Relaxed structures: Rh6B2Sn3Bi2

In Rh6B2Sn3Bi2, one Rh atom in 12 was replaced by Fe, Pd or Ag. All runs used one cell of 26 atoms, in which the atoms and the lattice relaxed.

Fe substituting for Rh in Rh6B2Sn3Bi2 (P-62m), 1 in 12, relaxed in r2SCAN:
26
Lattice="6.6571 0 0.014 -3.3285 5.7836 -0.007 0.0234 0 11.2428" pbc="T T T"
B 0.029 0 0.034
Sn 1.363 2.282 0.044
Sn -1.965 3.502 0.037
Sn 3.943 0 0.056
Fe 1.592 0 1.382
Rh 5.839 1.421 1.441
Rh 2.51 4.362 1.434
B 0.058 0 2.77
Bi 3.296 1.891 2.766
Bi -0.033 3.893 2.759
Rh 1.671 0 4.158
Rh -0.806 1.432 4.213
Rh 2.523 4.352 4.22
B 0.02 0 5.609
Sn 4.004 0 5.629
Sn 1.354 2.325 5.615
Sn -1.974 3.459 5.608
Rh 1.67 0 7.015
Rh -0.803 1.432 7.037
Rh 2.525 4.352 7.044
Bi 0.016 3.848 8.447
B 6.666 0 8.456
Bi 3.345 1.935 8.454
Rh 1.663 0 9.833
Rh 5.839 1.431 9.859
Rh 2.51 4.353 9.852

Fe substituting for Rh in Rh6B2Sn3Bi2 (P-62m), 1 in 12, relaxed in PBEsol:
26
Lattice="6.6287 0 0.0147 -3.3144 5.7566 -0.0074 0.0247 0 11.1691" pbc="T T T"
B 0.028 0 0.031
Sn 1.363 2.279 0.044
Sn -1.952 3.477 0.037
Sn 3.915 0 0.057
Fe 1.59 0 1.37
Rh 5.813 1.414 1.434
Rh 2.499 4.343 1.426
Bi -0.029 3.871 2.749
B 0.06 0 2.751
Bi 3.285 1.886 2.756
Rh 1.664 0 4.132
Rh -0.8 1.423 4.179
Rh 2.514 4.334 4.187
B 0.022 0 5.572
Sn 3.978 0 5.591
Sn 1.353 2.323 5.578
Sn -1.961 3.434 5.571
Rh 1.661 0 6.973
Rh -0.799 1.424 6.991
Rh 2.515 4.332 6.999
B 6.637 0 8.401
Bi 3.331 1.926 8.4
Bi 0.017 3.831 8.393
Rh 1.653 0 9.76
Rh 5.814 1.423 9.794
Rh 2.5 4.334 9.787

Pd substituting for Rh in Rh6B2Sn3Bi2 (P-62m), 1 in 12, relaxed in r2SCAN:
26
Lattice="6.709 0 -0.0122 -3.3545 5.8101 0.0061 -0.0204 0 11.3146" pbc="T T T"
Rh -0.814 1.429 1.402
Rh 2.541 4.381 1.396
Pd 1.676 0 1.458
B 6.653 0 2.843
Bi 3.373 1.97 2.855
Bi 0.019 3.841 2.861
Rh -0.835 1.436 4.238
Rh 2.52 4.374 4.231
Rh 1.628 0 4.252
Sn 4.002 0 5.641
B -0.01 0 5.665
Sn 1.338 2.328 5.664
Sn -2.016 3.483 5.67
Rh 1.639 0 7.092
Rh 5.868 1.431 7.058
Rh 2.514 4.379 7.064
B -0.002 0 8.479
Bi 3.34 1.931 8.471
Bi -0.014 3.879 8.477
Rh 1.632 0 9.941
Rh -0.839 1.432 9.877
Rh 2.515 4.378 9.871
Sn 4.012 0 11.283
B 6.654 0 11.271
Sn 1.31 2.362 11.284
Sn 4.665 3.448 11.278

Pd substituting for Rh in Rh6B2Sn3Bi2 (P-62m), 1 in 12, relaxed in PBEsol:
26
Lattice="6.678 0 -0.0094 -3.339 5.7826 0.0047 -0.0157 0 11.2398" pbc="T T T"
Pd 1.659 0 1.446
Rh -0.813 1.421 1.399
Rh 2.526 4.361 1.394
B 6.629 0 2.824
Bi 3.357 1.953 2.833
Bi 0.018 3.83 2.837
Rh 1.624 0 4.217
Rh -0.826 1.428 4.21
Rh 2.513 4.355 4.205
B -0.007 0 5.627
Sn 3.976 0 5.609
Sn 1.341 2.327 5.626
Sn -1.998 3.455 5.63
Rh 1.634 0 7.044
Rh -0.831 1.422 7.028
Rh 2.508 4.36 7.023
B 0 0 8.423
Bi 3.327 1.922 8.417
Bi -0.012 3.86 8.422
Rh -0.83 1.424 9.81
Rh 2.509 4.359 9.806
Rh 1.628 0 9.868
Sn 3.985 0 11.211
B 6.63 0 11.203
Sn 1.313 2.359 11.212
Sn 4.652 3.424 11.207

Ag substituting for Rh in Rh6B2Sn3Bi2 (P-62m), 1 in 12, relaxed in r2SCAN:
26
Lattice="6.7271 0 -0.0337 -3.3636 5.8239 0.0168 -0.0559 0 11.4025" pbc="T T T"
Rh -0.789 1.417 1.393
Rh 2.574 4.407 1.376
Ag 1.729 0 1.546
B 6.562 0 2.879
Bi 3.411 2.019 2.899
Bi 0.048 3.805 2.916
Rh 1.581 0 4.306
Rh 5.872 1.441 4.25
Rh 2.509 4.383 4.267
B -0.027 0 5.725
Sn 3.988 0 5.668
Sn 1.329 2.329 5.72
Sn -2.034 3.495 5.737
Rh -0.854 1.428 7.121
Rh 2.51 4.396 7.104
Rh 1.621 0 7.163
B -0.007 0 8.535
Bi 3.324 1.93 8.514
Bi -0.039 3.894 8.531
Rh -0.87 1.434 9.919
Rh 2.494 4.39 9.902
Rh 1.58 0 10.078
Sn 4.01 0 11.305
B 6.577 0 11.29
Sn 1.258 2.41 11.322
Sn 4.622 3.414 11.305

Ag substituting for Rh in Rh6B2Sn3Bi2 (P-62m), 1 in 12, relaxed in PBEsol:
26
Lattice="6.6943 0 -0.0266 -3.3472 5.7966 0.0133 -0.0441 0 11.3141" pbc="T T T"
Rh -0.793 1.411 1.392
Rh 2.554 4.386 1.378
Ag 1.702 0 1.521
B 6.549 0 2.86
Bi 3.394 2 2.87
Bi 0.047 3.796 2.884
Rh 2.506 4.363 4.238
Rh 1.585 0 4.261
Rh -0.841 1.433 4.251
Sn 3.965 0 5.63
B -0.02 0 5.678
Sn 1.336 2.329 5.674
Sn -2.011 3.468 5.688
Rh 1.621 0 7.103
Rh -0.841 1.42 7.07
Rh 2.506 4.376 7.057
B -0.002 0 8.47
Bi 3.314 1.92 8.454
Bi -0.033 3.876 8.467
Rh -0.853 1.426 9.845
Rh 2.494 4.371 9.832
Rh 1.585 0 9.984
Sn 3.986 0 11.231
B 6.563 0 11.216
Sn 1.269 2.402 11.243
Sn 4.616 3.394 11.229
